Relaxed crystal structures

Sr3Ge2N2 (P21/m), relaxed in PBE:
{"group": "P2_1/m", "cell": {"a": 9.083, "b": 3.907, "c": 9.687, "beta": 112.44}, "sites": [["Sr", "2e", 0.0188, 0.25, 0.1696], ["Sr", "2e", 0.6196, 0.25, 0.8537], ["Sr", "2e", 0.8176, 0.25, 0.4437], ["Ge", "2e", 0.2588, 0.25, 0.8486], ["Ge", "2e", 0.4144, 0.25, 0.4425], ["N", "2e", 0.0695, 0.25, 0.6736], ["N", "2e", 0.1849, 0.25, 0.008]]}
